Relaxed crystal structures

WBeC (Pnma), relaxed in r2SCAN:
{"group": "Pnma", "cell": {"a": 5.119, "b": 2.958, "c": 7.169}, "sites": [["W", "4c", 0.066, 0.25, 0.1728], ["Be", "4c", 0.1335, 0.25, 0.5171], ["C", "4c", 0.2729, 0.25, 0.88]]}

WB2 (Pnma), relaxed in r2SCAN:
{"group": "Pnma", "cell": {"a": 4.938, "b": 2.949, "c": 7.681}, "sites": [["W", "4c", 0.165, 0.25, 0.1381], ["B", "4c", 0.1522, 0.25, 0.4346], ["B", "4c", 0.1956, 0.25, 0.8448]]}

WB2 (Cmcm), relaxed in PBEsol:
{"group": "Cmcm", "cell": {"a": 2.812, "b": 7.905, "c": 5.001}, "sites": [["W", "4c", 0, 0.0567, 0.25], ["B", "8f", 0, 0.3167, 0.0645]]}

WBC (Pnma), relaxed in r2SCAN:
{"group": "Pnma", "cell": {"a": 7.413, "b": 2.949, "c": 5.15}, "sites": [["W", "4c", 0.2348, 0.25, 0.4529], ["B", "4c", 0.0363, 0.25, 0.0978], ["C", "4c", 0.9271, 0.25, 0.3643]]}

CrBC (Pnma), no spin, relaxed in r2SCAN:
{"group": "Pnma", "cell": {"a": 7.074, "b": 2.673, "c": 4.723}, "sites": [["Cr", "4c", 0.2496, 0.25, 0.4194], ["B", "4c", 0.044, 0.25, 0.0937], ["C", "4c", 0.96, 0.25, 0.4174]]}

WBC (Pnma), relaxed in r2SCAN:
{"group": "Pnma", "cell": {"a": 8.432, "b": 2.811, "c": 4.533}, "sites": [["W", "4c", 0.0611, 0.25, 0.7435], ["B", "4c", 0.3013, 0.25, 0.563], ["C", "4c", 0.3003, 0.25, 0.9358]]}
